Relaxed structures from a DFT study of As on Si's site at the intrinsic stacking fault on (111) in Si (Fd-3m)

They can include metastable forms, forms that only their symmetry keeps from distorting, and reference structures, such as a clean host or a free molecule. Many lattices were held, and may come from another functional. Learned potentials proposed many of the starting structures, and made any amorphous part.

A periodic cell with the fault and a point defect at one site (1 As and 191 Si atoms, charge +1), relaxed in r2SCAN:
192
Lattice="11.54 -6.6626 0 0 13.3252 0 0 0 25.1684" pbc="T T T"
Si 5.771 -3.332 2.333
Si 9.617 -3.332 2.332
Si 0 0 2.331
Si 3.847 0 2.332
Si 7.694 0 2.33
Si 1.924 3.331 2.332
Si 5.769 3.33 2.333
Si 9.617 3.331 2.332
Si 0 6.663 2.332
Si 3.847 6.662 2.33
Si 7.693 6.662 2.332
Si 1.924 9.994 2.332
Si 7.695 -4.443 3.116
Si 1.923 -1.111 3.114
Si 5.771 -1.111 3.113
Si 9.617 -1.11 3.113
Si 0 2.22 3.114
Si 3.846 2.22 3.116
Si 7.693 2.22 3.113
Si 1.924 5.552 3.113
Si 5.77 5.552 3.113
Si 9.617 5.552 3.114
Si 0 8.885 3.116
Si 3.847 8.883 3.113
Si 7.693 -4.442 5.472
Si 1.926 -1.112 5.47
Si 5.772 -1.111 5.468
Si 9.617 -1.11 5.468
Si 0 2.223 5.47
Si 3.848 2.221 5.472
Si 7.694 2.219 5.468
Si 1.925 5.553 5.468
Si 5.769 5.552 5.468
Si 9.615 5.551 5.47
Si 0.001 8.882 5.472
Si 3.848 8.882 5.468
Si 3.85 -2.222 6.249
Si 0.001 4.444 6.249
Si 7.692 4.44 6.249
Si 9.62 -5.554 6.251
Si 7.695 -2.22 6.253
Si 1.921 1.109 6.251
Si 5.771 1.109 6.253
Si 9.616 1.11 6.252
Si 3.847 4.442 6.253
Si 1.925 7.773 6.252
Si 5.77 7.772 6.253
Si 0.001 11.107 6.251
Si 9.598 -5.542 8.61
Si 3.852 -2.224 8.602
Si 7.69 -2.218 8.605
Si 1.942 1.121 8.61
Si 5.775 1.111 8.605
Si 9.616 1.105 8.605
Si 0 4.446 8.602
Si 3.851 4.444 8.605
Si 7.689 4.439 8.602
Si 1.925 7.768 8.605
Si 5.766 7.774 8.605
Si 0 11.082 8.61
Si 0 0 9.331
Si 5.772 -3.333 9.397
Si 9.618 -3.321 9.393
Si 3.856 -0.006 9.393
Si 7.694 0 9.399
Si 1.924 3.341 9.393
Si 5.769 3.33 9.397
Si 9.608 3.326 9.393
Si 0.001 6.664 9.397
Si 3.847 6.662 9.399
Si 7.685 6.657 9.393
Si 1.933 9.989 9.393
Si 5.774 -3.334 11.768
Si 9.625 -3.314 11.761
As 0 0 11.769
Si 3.859 -0.016 11.761
Si 7.694 0 11.77
Si 1.916 3.349 11.761
Si 5.768 3.329 11.768
Si 9.598 3.329 11.761
Si 7.683 6.647 11.761
Si 0.001 6.666 11.768
Si 3.847 6.662 11.77
Si 1.943 9.992 11.761
Si 9.565 -5.522 12.586
Si 3.855 -2.226 12.576
Si 7.692 -2.223 12.573
Si 1.976 1.14 12.586
Si 5.77 1.112 12.573
Si 9.619 1.109 12.573
Si 3.849 4.44 12.573
Si 7.686 4.437 12.576
Si 0.001 4.45 12.576
Si 1.921 7.772 12.573
Si 5.771 7.775 12.573
Si 0.001 11.043 12.586
Si 3.85 -2.223 14.946
Si 7.693 -2.221 14.943
Si 5.772 1.111 14.943
Si 9.617 1.109 14.943
Si 0.001 4.445 14.946
Si 3.849 4.442 14.943
Si 7.691 4.44 14.946
Si 1.924 7.771 14.943
Si 5.769 7.774 14.943
Si 9.616 -5.552 14.957
Si 1.925 1.111 14.957
Si 0 11.103 14.957
Si 5.773 -3.333 15.735
Si 9.617 -3.325 15.733
Si 0.001 0 15.733
Si 3.853 -0.003 15.733
Si 7.694 0 15.733
Si 1.924 3.338 15.733
Si 5.769 3.33 15.734
Si 9.612 3.328 15.733
Si 0.001 6.665 15.735
Si 3.848 6.662 15.733
Si 7.689 6.659 15.733
Si 1.93 9.991 15.733
Si 5.77 -3.331 18.088
Si 9.616 -3.332 18.088
Si 0 0 18.09
Si 3.847 0 18.088
Si 7.694 0 18.086
Si 1.924 3.331 18.088
Si 5.77 3.331 18.088
Si 9.618 3.331 18.088
Si 0 6.662 18.088
Si 3.847 6.662 18.086
Si 7.694 6.663 18.088
Si 1.923 9.993 18.088
Si 7.693 -4.442 18.87
Si 1.925 -1.111 18.869
Si 5.771 -1.111 18.869
Si 9.617 -1.11 18.869
Si 0 2.222 18.869
Si 3.848 2.221 18.87
Si 7.694 2.22 18.869
Si 1.924 5.552 18.869
Si 5.77 5.552 18.869
Si 9.616 5.551 18.869
Si 0 8.883 18.87
Si 3.847 8.883 18.869
Si 7.693 -4.442 21.225
Si 1.923 -1.111 21.225
Si 5.77 -1.11 21.225
Si 9.617 -1.111 21.225
Si 0 2.22 21.225
Si 3.847 2.221 21.225
Si 7.694 2.221 21.225
Si 1.924 5.551 21.225
Si 5.77 5.552 21.225
Si 9.617 5.552 21.225
Si 0 8.883 21.225
Si 3.846 8.883 21.225
Si 9.617 -5.552 22.007
Si 3.847 -2.221 22.008
Si 7.693 -2.221 22.007
Si 1.924 1.11 22.007
Si 5.77 1.11 22.007
Si 9.617 1.11 22.007
Si 0 4.442 22.008
Si 3.847 4.442 22.007
Si 7.694 4.442 22.008
Si 1.924 7.773 22.007
Si 5.77 7.773 22.007
Si 0 11.104 22.007
Si 9.617 -5.553 24.362
Si 3.847 -2.221 24.363
Si 7.693 -2.221 24.362
Si 1.923 1.11 24.362
Si 5.77 1.11 24.362
Si 9.617 1.11 24.362
Si 0 4.441 24.363
Si 3.847 4.441 24.362
Si 7.693 4.441 24.363
Si 1.923 7.773 24.362
Si 5.77 7.773 24.362
Si 0 11.104 24.362
Si 5.771 -3.332 25.146
Si 9.617 -3.332 25.145
Si 0 0 25.145
Si 3.847 0 25.145
Si 7.694 0 25.144
Si 1.924 3.331 25.145
Si 5.77 3.331 25.146
Si 9.617 3.331 25.145
Si 0 6.663 25.145
Si 3.847 6.662 25.144
Si 7.694 6.662 25.145
Si 1.923 9.994 25.145

A periodic cell with the fault and a point defect at one site (1 As and 191 Si atoms, charge +1), relaxed in r2SCAN:
192
Lattice="11.54 -6.6626 0 0 13.3252 0 0 0 25.1684" pbc="T T T"
Si 5.771 -3.332 2.332
Si 9.616 -3.33 2.329
Si 0 0 2.328
Si 3.848 -0.001 2.329
Si 7.694 0 2.329
Si 1.924 3.332 2.329
Si 5.769 3.33 2.332
Si 9.616 3.33 2.329
Si 0 6.664 2.331
Si 3.847 6.662 2.329
Si 7.692 6.662 2.329
Si 1.925 9.992 2.329
Si 7.696 -4.443 3.115
Si 1.924 -1.111 3.108
Si 5.772 -1.111 3.113
Si 9.617 -1.109 3.113
Si 0 2.221 3.108
Si 3.844 2.219 3.115
Si 7.693 2.22 3.113
Si 1.924 5.553 3.113
Si 5.769 5.551 3.113
Si 9.617 5.552 3.108
Si 0 8.886 3.115
Si 3.848 8.882 3.113
Si 7.69 -4.44 5.473
Si 1.932 -1.115 5.463
Si 5.772 -1.111 5.467
Si 9.616 -1.109 5.468
Si 0 2.23 5.464
Si 3.851 2.223 5.472
Si 7.693 2.219 5.467
Si 9.609 5.547 5.464
Si 1.925 5.554 5.467
Si 5.768 5.552 5.468
Si 0 8.879 5.472
Si 3.848 8.881 5.468
Si 9.623 -5.556 6.237
Si 1.918 1.107 6.237
Si 0.001 11.111 6.237
Si 3.852 -2.224 6.251
Si 7.696 -2.219 6.255
Si 5.771 1.108 6.255
Si 9.615 1.111 6.255
Si 0.001 4.448 6.251
Si 3.845 4.443 6.255
Si 7.689 4.438 6.251
Si 1.926 7.774 6.255
Si 5.77 7.771 6.255
Si 9.562 -5.521 8.59
Si 3.854 -2.225 8.603
Si 7.691 -2.221 8.607
Si 1.978 1.142 8.59
Si 5.771 1.113 8.607
Si 9.618 1.108 8.607
Si 3.85 4.441 8.607
Si 7.686 4.437 8.603
Si 0 4.45 8.603
Si 1.922 7.771 8.607
Si 5.769 7.775 8.607
Si 0 11.041 8.59
Si 5.773 -3.333 9.407
Si 9.624 -3.313 9.413
As 0 0 9.402
Si 3.859 -0.015 9.413
Si 7.693 0 9.407
Si 1.917 3.349 9.413
Si 5.768 3.329 9.407
Si 9.599 3.328 9.413
Si 7.682 6.648 9.413
Si 0 6.666 9.407
Si 3.847 6.663 9.407
Si 1.943 9.991 9.413
Si 5.772 -3.332 11.777
Si 9.617 -3.321 11.781
Si 0 0 11.84
Si 3.856 -0.005 11.781
Si 7.694 0 11.777
Si 1.924 3.341 11.781
Si 5.769 3.33 11.777
Si 9.609 3.327 11.781
Si 0.001 6.664 11.777
Si 3.847 6.663 11.777
Si 7.685 6.657 11.781
Si 1.932 9.989 11.781
Si 9.598 -5.542 12.567
Si 3.851 -2.223 12.576
Si 7.69 -2.219 12.573
Si 1.942 1.121 12.567
Si 5.774 1.112 12.573
Si 9.617 1.106 12.573
Si 0 4.446 12.576
Si 3.851 4.444 12.573
Si 7.69 4.439 12.576
Si 1.924 7.769 12.573
Si 5.766 7.775 12.573
Si 0 11.084 12.567
Si 9.618 -5.553 14.944
Si 3.849 -2.222 14.946
Si 7.693 -2.22 14.944
Si 1.923 1.11 14.944
Si 5.771 1.111 14.944
Si 9.617 1.11 14.944
Si 0 4.444 14.946
Si 3.848 4.442 14.944
Si 7.692 4.441 14.946
Si 1.924 7.772 14.944
Si 5.77 7.773 14.944
Si 0.001 11.106 14.944
Si 5.772 -3.332 15.733
Si 9.617 -3.33 15.73
Si 0.001 0 15.731
Si 3.848 0 15.73
Si 7.694 0 15.732
Si 1.924 3.333 15.73
Si 5.769 3.331 15.733
Si 9.616 3.331 15.73
Si 0.001 6.664 15.733
Si 3.847 6.663 15.732
Si 7.693 6.662 15.73
Si 1.925 9.993 15.73
Si 5.77 -3.331 18.086
Si 9.616 -3.333 18.084
Si 0 0 18.086
Si 3.846 0.001 18.084
Si 7.694 0 18.085
Si 1.924 3.33 18.084
Si 5.77 3.331 18.086
Si 9.618 3.331 18.084
Si 0 6.662 18.086
Si 3.847 6.662 18.085
Si 7.694 6.663 18.084
Si 1.923 9.994 18.084
Si 7.694 -4.442 18.868
Si 1.924 -1.111 18.867
Si 5.77 -1.11 18.867
Si 9.617 -1.111 18.867
Si 0.001 2.221 18.867
Si 3.847 2.221 18.868
Si 7.694 2.221 18.867
Si 1.924 5.551 18.867
Si 5.771 5.552 18.867
Si 9.617 5.552 18.867
Si 0 8.883 18.868
Si 3.846 8.884 18.867
Si 7.694 -4.442 21.223
Si 1.924 -1.111 21.223
Si 5.77 -1.11 21.222
Si 9.617 -1.111 21.222
Si 0 2.221 21.222
Si 3.847 2.221 21.223
Si 7.694 2.221 21.222
Si 1.923 5.551 21.222
Si 5.771 5.552 21.222
Si 9.617 5.552 21.223
Si 0 8.883 21.223
Si 3.846 8.883 21.222
Si 9.617 -5.552 22.005
Si 3.847 -2.221 22.006
Si 7.693 -2.221 22.005
Si 1.924 1.11 22.005
Si 5.771 1.111 22.005
Si 9.617 1.11 22.005
Si 0 4.442 22.006
Si 3.847 4.442 22.005
Si 7.694 4.442 22.006
Si 1.923 7.773 22.005
Si 5.77 7.773 22.005
Si 0 11.104 22.005
Si 9.617 -5.552 24.36
Si 3.847 -2.222 24.361
Si 7.693 -2.221 24.36
Si 1.924 1.11 24.36
Si 5.77 1.11 24.36
Si 9.617 1.11 24.36
Si 0 4.442 24.361
Si 3.847 4.442 24.36
Si 7.693 4.441 24.361
Si 1.923 7.772 24.36
Si 5.77 7.773 24.36
Si 0 11.104 24.36
Si 5.771 -3.332 25.144
Si 9.617 -3.331 25.143
Si 0 0 25.142
Si 3.847 0 25.142
Si 7.694 0 25.142
Si 1.924 3.331 25.142
Si 5.769 3.331 25.144
Si 9.617 3.331 25.142
Si 0 6.664 25.144
Si 3.847 6.662 25.142
Si 7.693 6.663 25.142
Si 1.924 9.993 25.142

A periodic cell with the fault and a point defect at one site (1 As and 191 Si atoms, charge +1), relaxed in r2SCAN:
192
Lattice="11.54 -6.6626 0 0 13.3252 0 0 0 25.1684" pbc="T T T"
Si 5.771 -3.332 2.328
Si 9.617 -3.331 2.332
Si 3.85 -0.001 2.328
Si 7.695 0 2.328
Si 1.924 3.334 2.327
Si 5.771 3.332 2.332
Si 9.617 3.331 2.328
Si 0 6.664 2.328
Si 3.847 6.663 2.328
Si 7.693 6.663 2.328
Si 11.538 6.662 2.327
Si 1.924 9.994 2.332
Si 7.694 -4.442 3.112
Si 1.924 -1.106 3.11
Si 5.772 -1.111 3.11
Si 9.618 -1.109 3.113
Si 0.004 2.219 3.11
Si 3.844 2.219 3.11
Si 7.694 2.22 3.113
Si 1.924 5.554 3.11
Si 5.77 5.553 3.113
Si 9.616 5.552 3.11
Si 0 8.884 3.112
Si 3.848 8.884 3.113
Si 7.69 -4.44 5.467
Si 11.523 -4.431 5.47
Si 5.775 -1.113 5.464
Si 9.613 -1.107 5.467
Si 3.866 2.231 5.469
Si 7.697 2.223 5.467
Si 9.613 5.55 5.464
Si 1.923 5.557 5.464
Si 5.774 5.554 5.467
Si 0 8.88 5.467
Si 3.847 8.879 5.467
Si 1.924 12.195 5.469
Si 3.856 -2.225 6.25
Si 1.924 1.111 6.19
Si 11.533 4.438 6.249
Si 0.001 4.451 6.25
Si 3.846 4.451 6.25
Si 9.61 7.768 6.249
Si 7.695 -2.222 6.256
Si 5.778 1.105 6.25
Si 9.617 1.111 6.257
Si 7.693 4.442 6.256
Si 1.923 7.775 6.256
Si 5.77 7.773 6.257
Si 9.605 -5.537 8.6
Si 7.689 -2.219 8.608
Si 11.521 -2.218 8.6
As 1.923 1.11 8.609
Si 5.782 1.125 8.601
Si 9.617 1.111 8.61
Si 3.865 4.445 8.6
Si 7.696 4.444 8.608
Si 1.923 7.769 8.607
Si 5.77 7.772 8.61
Si 0.007 11.087 8.6
Si 3.84 11.087 8.601
Si 5.772 -3.331 9.41
Si 9.609 -3.327 9.411
Si 3.898 -0.03 9.423
Si 7.694 -0.002 9.409
Si 5.777 3.335 9.411
Si 9.615 3.333 9.41
Si 1.923 3.391 9.423
Si 11.488 6.633 9.424
Si 0.002 6.664 9.409
Si 3.845 6.664 9.41
Si 7.694 6.66 9.41
Si 1.923 9.985 9.411
Si 5.772 -3.333 11.78
Si 9.615 -3.33 11.78
Si 0.001 0.001 11.794
Si 3.847 0 11.792
Si 7.695 -0.001 11.78
Si 1.923 3.332 11.793
Si 5.772 3.332 11.781
Si 9.615 3.331 11.78
Si -0.001 6.665 11.78
Si 3.846 6.665 11.78
Si 7.692 6.661 11.78
Si 1.924 9.992 11.78
Si 9.611 -5.55 12.572
Si 7.692 -2.221 12.574
Si 11.534 -2.217 12.572
Si 1.924 1.111 12.574
Si 5.775 1.113 12.572
Si 9.616 1.111 12.573
Si 3.851 4.445 12.572
Si 7.694 4.442 12.574
Si 1.923 7.772 12.574
Si 5.769 7.772 12.573
Si 0 11.099 12.572
Si 3.847 11.098 12.572
Si 9.617 -5.552 14.944
Si 3.848 -2.221 14.944
Si 7.693 -2.221 14.945
Si 1.924 1.111 14.949
Si 5.771 1.11 14.944
Si 9.616 1.111 14.944
Si 0 4.443 14.944
Si 3.846 4.442 14.945
Si 7.693 4.442 14.946
Si 1.923 7.773 14.945
Si 5.77 7.773 14.945
Si 0 11.105 14.945
Si 5.771 -3.332 15.732
Si 9.617 -3.331 15.73
Si -0.001 0 15.731
Si 3.849 -0.001 15.731
Si 7.694 0 15.731
Si 1.923 3.333 15.732
Si 5.77 3.331 15.731
Si 9.617 3.331 15.731
Si 0 6.664 15.731
Si 3.847 6.663 15.731
Si 7.693 6.663 15.731
Si 1.924 9.995 15.73
Si 5.77 -3.331 18.085
Si 9.616 -3.331 18.084
Si 0 0 18.086
Si 3.847 0 18.086
Si 7.693 0.001 18.085
Si 1.923 3.331 18.086
Si 5.77 3.332 18.085
Si 9.617 3.331 18.085
Si 0 6.662 18.085
Si 3.847 6.662 18.085
Si 7.693 6.663 18.085
Si 1.923 9.994 18.084
Si 7.693 -4.441 18.867
Si 1.924 -1.11 18.866
Si 5.77 -1.11 18.867
Si 9.617 -1.11 18.867
Si 0 2.221 18.866
Si 3.847 2.221 18.867
Si 7.694 2.221 18.867
Si 1.924 5.553 18.867
Si 5.77 5.552 18.867
Si 9.616 5.552 18.867
Si 0 8.884 18.867
Si 3.847 8.884 18.867
Si 7.693 -4.441 21.222
Si 1.923 -1.111 21.222
Si 5.77 -1.11 21.223
Si 9.617 -1.11 21.222
Si 0 2.221 21.222
Si 3.847 2.221 21.222
Si 7.693 2.221 21.222
Si 1.924 5.553 21.223
Si 5.77 5.552 21.222
Si 9.616 5.552 21.222
Si 0 8.883 21.222
Si 3.847 8.884 21.222
Si 9.617 -5.552 22.004
Si 3.847 -2.221 22.004
Si 7.694 -2.221 22.005
Si 1.923 1.111 22.003
Si 5.77 1.111 22.005
Si 9.617 1.111 22.004
Si 0 4.442 22.004
Si 3.847 4.442 22.005
Si 7.693 4.442 22.006
Si 1.924 7.774 22.006
Si 5.77 7.773 22.004
Si 0 11.105 22.004
Si 9.616 -5.552 24.359
Si 3.847 -2.221 24.36
Si 7.695 -2.221 24.361
Si 1.923 1.111 24.358
Si 5.771 1.11 24.36
Si 9.617 1.111 24.359
Si 0 4.442 24.359
Si 3.847 4.442 24.36
Si 7.693 4.441 24.361
Si 1.924 7.774 24.361
Si 5.77 7.773 24.359
Si 0 11.104 24.359
Si 5.771 -3.331 25.142
Si 9.619 -3.332 25.144
Si 0 0 25.14
Si 3.847 0 25.141
Si 7.694 0 25.142
Si 1.924 3.331 25.14
Si 5.769 3.331 25.144
Si 9.617 3.331 25.142
Si 0 6.663 25.142
Si 3.847 6.663 25.142
Si 7.693 6.663 25.142
Si 1.924 9.996 25.144

A periodic cell with the fault and a point defect at one site (1 As and 191 Si atoms, charge +1), relaxed in r2SCAN:
192
Lattice="11.54 -6.6626 0 0 13.3252 0 0 0 25.1684" pbc="T T T"
Si 5.771 -3.333 2.327
Si 9.613 -3.329 2.332
Si 3.855 -0.004 2.323
Si 7.695 0 2.327
Si 1.923 3.341 2.323
Si 5.774 3.334 2.332
Si 9.616 3.33 2.327
Si -0.001 6.665 2.327
Si 3.848 6.665 2.327
Si 7.691 6.663 2.327
Si 11.532 6.658 2.323
Si 1.923 9.99 2.332
Si 1.923 -1.103 3.097
Si 5.775 -1.113 3.112
Si 9.619 -1.108 3.115
Si 0.007 2.218 3.097
Si 3.841 2.218 3.097
Si 7.694 2.219 3.115
Si 11.538 2.222 3.115
Si 9.612 5.55 3.112
Si 1.923 5.559 3.112
Si 5.769 5.554 3.115
Si 3.849 8.885 3.115
Si 7.693 8.882 3.115
Si 7.692 -4.439 5.468
Si 11.487 -4.411 5.451
Si 5.777 -1.114 5.465
Si 9.614 -1.11 5.468
Si 7.695 2.224 5.468
Si 3.9 2.252 5.451
Si 9.61 5.549 5.465
Si 1.923 5.561 5.465
Si 5.773 5.552 5.468
Si 0.001 8.881 5.468
Si 3.845 8.881 5.468
Si 1.924 12.154 5.451
Si 3.865 -2.224 6.27
Si 7.697 -2.222 6.264
As 1.924 1.111 6.262
Si 5.782 1.097 6.27
Si 9.617 1.111 6.264
Si 7.691 4.44 6.263
Si 11.522 4.439 6.27
Si 0.006 4.46 6.27
Si 3.841 4.46 6.27
Si 1.923 7.777 6.264
Si 5.77 7.773 6.264
Si 9.605 7.76 6.27
Si 9.609 -5.547 8.62
Si 7.692 -2.22 8.615
Si 11.532 -2.216 8.62
Si 5.778 1.115 8.62
Si 9.617 1.111 8.616
Si 3.855 4.446 8.62
Si 7.695 4.443 8.615
Si 1.923 7.772 8.615
Si 5.77 7.773 8.616
Si 0 11.096 8.62
Si 3.847 11.096 8.62
Si 1.924 1.111 8.682
Si 5.774 -3.333 9.409
Si 9.613 -3.329 9.41
Si 3.865 -0.01 9.406
Si 7.697 -0.002 9.409
Si 5.774 3.334 9.41
Si 9.613 3.33 9.409
Si 1.924 3.353 9.406
Si 0 6.667 9.409
Si 3.847 6.667 9.409
Si 7.69 6.661 9.408
Si 11.522 6.652 9.406
Si 1.924 9.99 9.41
Si 5.771 -3.332 11.78
Si 9.616 -3.33 11.78
Si 0.001 0.001 11.781
Si 3.846 0.001 11.781
Si 7.695 0 11.779
Si 1.923 3.33 11.781
Si 5.771 3.332 11.78
Si 9.617 3.332 11.779
Si 0 6.664 11.779
Si 3.847 6.664 11.779
Si 7.693 6.663 11.779
Si 1.924 9.993 11.78
Si 9.615 -5.551 12.569
Si 3.847 -2.222 12.569
Si 7.693 -2.22 12.571
Si 1.924 1.111 12.571
Si 5.771 1.111 12.569
Si 9.617 1.111 12.571
Si -0.001 4.443 12.569
Si 3.848 4.443 12.569
Si 7.694 4.442 12.571
Si 1.923 7.773 12.571
Si 5.77 7.773 12.571
Si 0 11.103 12.569
Si 9.617 -5.552 14.941
Si 3.847 -2.22 14.942
Si 7.693 -2.22 14.942
Si 1.924 1.111 14.944
Si 5.77 1.111 14.942
Si 9.617 1.111 14.943
Si 0.001 4.442 14.942
Si 3.846 4.442 14.942
Si 7.694 4.442 14.942
Si 1.924 7.773 14.942
Si 5.77 7.774 14.943
Si 0 11.106 14.942
Si 5.77 -3.331 15.729
Si 9.617 -3.331 15.727
Si 0 0.001 15.729
Si 3.848 0 15.729
Si 7.694 0.001 15.729
Si 1.924 3.332 15.729
Si 5.77 3.332 15.728
Si 9.617 3.332 15.729
Si 0 6.663 15.729
Si 3.847 6.663 15.729
Si 7.694 6.663 15.728
Si 1.924 9.995 15.727
Si 5.77 -3.331 18.083
Si 9.617 -3.331 18.081
Si 0 0 18.083
Si 3.847 0 18.083
Si 7.693 0.001 18.082
Si 1.923 3.332 18.083
Si 5.77 3.332 18.082
Si 9.617 3.332 18.082
Si 0 6.663 18.083
Si 3.847 6.663 18.082
Si 7.694 6.663 18.082
Si 1.923 9.994 18.081
Si 7.694 -4.441 18.864
Si 1.923 -1.11 18.864
Si 5.77 -1.11 18.865
Si 9.617 -1.11 18.864
Si 0 2.221 18.864
Si 3.847 2.221 18.864
Si 7.693 2.222 18.864
Si 1.923 5.553 18.865
Si 5.77 5.553 18.864
Si 9.616 5.552 18.865
Si 0 8.884 18.864
Si 3.846 8.884 18.864
Si 7.693 -4.441 21.219
Si 1.923 -1.11 21.219
Si 5.771 -1.11 21.221
Si 9.616 -1.11 21.219
Si 0 2.221 21.219
Si 3.847 2.221 21.219
Si 7.693 2.221 21.219
Si 1.923 5.553 21.221
Si 5.77 5.553 21.219
Si 9.616 5.552 21.221
Si 0 8.884 21.219
Si 3.846 8.884 21.219
Si 9.617 -5.552 22.002
Si 3.847 -2.221 22.002
Si 7.695 -2.221 22.004
Si 1.923 1.111 22.001
Si 5.77 1.111 22.002
Si 9.617 1.111 22.002
Si 0 4.442 22.002
Si 3.847 4.442 22.002
Si 7.692 4.442 22.004
Si 1.923 7.775 22.004
Si 5.77 7.774 22.002
Si 0 11.105 22.002
Si 9.615 -5.552 24.357
Si 3.848 -2.222 24.357
Si 7.695 -2.221 24.36
Si 1.923 1.111 24.356
Si 5.772 1.111 24.357
Si 9.617 1.111 24.356
Si -0.001 4.444 24.357
Si 3.847 4.443 24.357
Si 7.692 4.441 24.36
Si 1.923 7.775 24.36
Si 5.77 7.773 24.357
Si -0.001 11.103 24.357
Si 5.771 -3.332 25.141
Si 9.619 -3.332 25.143
Si 0 0 25.136
Si 3.847 0 25.136
Si 7.695 0 25.141
Si 1.923 3.332 25.136
Si 5.768 3.33 25.143
Si 9.616 3.331 25.141
Si 0 6.664 25.141
Si 3.847 6.664 25.141
Si 7.692 6.663 25.141
Si 1.924 9.997 25.143

A periodic cell with the fault and a point defect at one site (1 As and 191 Si atoms, charge +1), relaxed in r2SCAN:
192
Lattice="11.54 -6.6626 0 0 13.3252 0 0 0 25.1684" pbc="T T T"
Si 5.766 -3.329 2.328
Si 9.598 -3.327 2.322
As 0 0.001 2.332
Si 3.858 0.015 2.322
Si 7.693 0.001 2.329
Si 1.941 3.336 2.322
Si 5.773 3.334 2.328
Si 9.623 3.315 2.322
Si 0 6.66 2.329
Si 3.847 6.664 2.329
Si 7.681 6.677 2.322
Si 1.917 9.978 2.322
Si 7.686 -4.437 3.127
Si 1.977 -1.14 3.142
Si 5.771 -1.112 3.125
Si 9.618 -1.107 3.125
Si 3.854 2.226 3.127
Si 7.691 2.222 3.125
Si 0 2.284 3.143
Si 9.563 5.522 3.143
Si 1.922 5.556 3.125
Si 5.769 5.551 3.125
Si 0 8.876 3.127
Si 3.849 8.885 3.125
Si 7.688 -4.438 5.481
Si 1.917 -1.106 5.496
Si 5.77 -1.107 5.478
Si 9.614 -1.11 5.478
Si 0 2.215 5.497
Si 3.852 2.225 5.481
Si 7.695 2.22 5.478
Si 1.925 5.552 5.478
Si 5.769 5.555 5.478
Si 9.622 5.556 5.496
Si 0 8.878 5.48
Si 3.845 8.883 5.478
Si 9.609 -5.547 6.269
Si 3.851 -2.222 6.261
Si 7.692 -2.218 6.265
Si 1.932 1.116 6.269
Si 5.772 1.112 6.265
Si 9.616 1.11 6.265
Si 0 4.448 6.261
Si 3.848 4.444 6.265
Si 7.689 4.44 6.261
Si 1.924 7.772 6.265
Si 5.768 7.774 6.265
Si 0 11.096 6.269
Si 9.616 -5.551 8.623
Si 3.844 -2.219 8.617
Si 7.692 -2.22 8.618
Si 1.924 1.112 8.623
Si 5.771 1.112 8.618
Si 9.616 1.11 8.618
Si 0 4.44 8.617
Si 3.847 4.443 8.618
Si 7.696 4.444 8.617
Si 1.923 7.773 8.618
Si 5.769 7.774 8.618
Si 0 11.104 8.623
Si 5.769 -3.33 9.403
Si 9.616 -3.329 9.406
Si 0 0.001 9.406
Si 3.848 0.001 9.406
Si 7.693 0.001 9.406
Si 1.924 3.333 9.406
Si 5.771 3.333 9.403
Si 9.616 3.331 9.406
Si 0 6.662 9.403
Si 3.847 6.664 9.406
Si 7.692 6.664 9.406
Si 1.924 9.993 9.406
Si 5.769 -3.33 11.776
Si 9.617 -3.33 11.778
Si 0 0.001 11.778
Si 3.847 0.001 11.778
Si 7.693 0.001 11.777
Si 1.924 3.333 11.778
Si 5.771 3.333 11.776
Si 9.617 3.332 11.778
Si 0 6.662 11.776
Si 3.847 6.664 11.777
Si 7.693 6.664 11.778
Si 1.924 9.995 11.778
Si 9.616 -5.551 12.567
Si 3.846 -2.22 12.568
Si 7.693 -2.22 12.566
Si 1.923 1.112 12.567
Si 5.77 1.112 12.566
Si 9.617 1.111 12.566
Si 0 4.442 12.568
Si 3.847 4.443 12.566
Si 7.693 4.443 12.568
Si 1.923 7.773 12.566
Si 5.77 7.775 12.566
Si 0 11.105 12.567
Si 9.617 -5.551 14.939
Si 3.847 -2.22 14.94
Si 7.693 -2.22 14.938
Si 1.923 1.112 14.939
Si 5.77 1.112 14.938
Si 9.617 1.111 14.938
Si 0 4.443 14.94
Si 3.847 4.443 14.938
Si 7.693 4.443 14.94
Si 1.923 7.774 14.938
Si 5.77 7.775 14.938
Si 0 11.106 14.939
Si 5.771 -3.33 15.726
Si 9.617 -3.33 15.725
Si 0 0.001 15.725
Si 3.847 0.002 15.725
Si 7.694 0.001 15.724
Si 1.924 3.333 15.725
Si 5.77 3.332 15.726
Si 9.617 3.332 15.725
Si 0 6.665 15.726
Si 3.847 6.664 15.724
Si 7.694 6.664 15.725
Si 1.923 9.995 15.725
Si 5.771 -3.331 18.08
Si 9.616 -3.33 18.079
Si 0 0.001 18.079
Si 3.847 0.001 18.079
Si 7.693 0.001 18.078
Si 1.923 3.333 18.079
Si 5.769 3.332 18.08
Si 9.616 3.332 18.079
Si 0 6.665 18.08
Si 3.847 6.664 18.078
Si 7.693 6.664 18.079
Si 1.923 9.995 18.079
Si 7.695 -4.441 18.863
Si 1.923 -1.109 18.86
Si 5.77 -1.109 18.861
Si 9.616 -1.109 18.861
Si 0 2.222 18.86
Si 3.845 2.221 18.863
Si 7.693 2.222 18.861
Si 1.924 5.554 18.861
Si 5.77 5.553 18.861
Si 9.617 5.553 18.86
Si 0 8.886 18.863
Si 3.847 8.884 18.861
Si 7.693 -4.44 21.219
Si 1.925 -1.111 21.216
Si 5.771 -1.109 21.215
Si 9.616 -1.109 21.215
Si 0 2.225 21.216
Si 3.847 2.222 21.219
Si 7.693 2.221 21.215
Si 1.924 5.554 21.215
Si 5.769 5.553 21.215
Si 9.614 5.552 21.216
Si 0 8.884 21.219
Si 3.847 8.884 21.216
Si 9.62 -5.553 21.997
Si 3.848 -2.221 21.998
Si 7.694 -2.219 22
Si 1.92 1.11 21.997
Si 5.77 1.111 22
Si 9.616 1.112 22
Si 0 4.445 21.998
Si 3.846 4.444 22
Si 7.692 4.442 21.998
Si 1.924 7.774 22
Si 5.77 7.774 22
Si 0 11.109 21.997
Si 9.599 -5.541 24.357
Si 3.851 -2.222 24.353
Si 7.69 -2.218 24.354
Si 1.941 1.122 24.357
Si 5.774 1.113 24.354
Si 9.616 1.107 24.354
Si 0 4.448 24.353
Si 3.85 4.445 24.354
Si 7.689 4.44 24.353
Si 1.924 7.77 24.354
Si 5.766 7.776 24.354
Si 0 11.085 24.357
Si 5.771 -3.331 25.143
Si 9.617 -3.321 25.138
Si 0 0.001 25.079
Si 3.854 -0.004 25.138
Si 7.693 0.001 25.144
Si 1.923 3.341 25.138
Si 5.768 3.331 25.143
Si 9.609 3.328 25.138
Si 0 6.666 25.143
Si 3.847 6.664 25.144
Si 7.686 6.659 25.138
Si 1.931 9.991 25.138
